Relaxed structures from a DFT study of CH3 adsorbed on bare Si(100), with buckled dimers (p(2×2))

They can include metastable forms and reference structures, such as a clean host or a free molecule. Learned potentials proposed many of the starting structures, and made any amorphous part.

A slab (CH19Si56, net moment 1 μB), relaxed in r2SCAN+rVV10 with the first 32 atoms held:
76
Lattice="10.8715 0 0 0 10.8715 0 0 0 26" pbc="T T F"
H 0.814 0.797 5.007
H 6.227 0.815 5
H 1.92 1.904 5.007
H 7.338 1.927 5
H 3.515 3.532 5.007
H 8.969 3.509 5
H 4.622 4.638 5.007
H 10.08 4.62 5
H 6.25 6.233 5.007
H 0.791 6.251 5
H 7.356 7.339 5.007
H 1.903 7.362 5
H 3.533 8.945 5
H 8.951 8.968 5.007
H 4.644 10.056 5
H 10.057 10.074 5.007
Si 0 0 5.929
Si 5.436 0 5.929
Si 2.718 2.718 5.929
Si 8.154 2.718 5.929
Si 0 5.436 5.929
Si 5.436 5.436 5.929
Si 2.718 8.154 5.929
Si 8.154 8.154 5.929
Si 4.077 1.359 7.287
Si 9.513 1.359 7.287
Si 1.359 4.077 7.287
Si 6.795 4.077 7.287
Si 4.077 6.795 7.287
Si 9.513 6.795 7.287
Si 1.359 9.513 7.287
Si 6.795 9.513 7.287
Si 8.144 0.01 8.646
Si 5.478 2.68 8.645
Si 10.825 2.765 8.641
Si 2.709 5.445 8.646
Si 8.168 5.422 8.644
Si 0.038 8.112 8.645
Si 5.393 8.197 8.638
Si 2.727 10.863 8.643
Si 1.335 1.383 9.898
Si 4.101 4.064 9.916
Si 6.775 6.815 9.896
Si 9.525 9.489 9.916
Si 6.82 1.347 10.093
Si 9.496 4.094 10.104
Si 1.371 6.769 10.093
Si 4.059 9.531 10.09
Si 0.002 0.003 11.229
Si 2.715 2.715 11.229
Si 5.472 5.421 11.23
Si 8.169 8.118 11.232
Si 5.428 0.013 11.488
Si 8.15 2.72 11.513
Si -0.001 5.44 11.513
Si 2.705 8.162 11.487
Si 4.17 6.755 12.723
Si 6.834 9.42 12.724
Si 9.67 1.366 12.762
Si 4.077 1.506 12.76
Si 1.352 3.92 12.762
Si 6.688 4.127 12.76
Si 9.463 6.901 12.759
Si 1.212 9.512 12.76
Si 2.021 0.697 13.499
Si 3.426 4.685 13.487
Si 8.903 10.164 13.49
Si 6.021 7.569 13.904
Si 7.722 5.868 13.978
Si 0.447 2.271 14.221
Si 5.027 3.157 14.178
Si 10.432 8.563 14.176
H 8.972 4.625 15.71
C 8.197 5.396 15.736
H 7.338 4.999 16.278
H 8.59 6.259 16.276
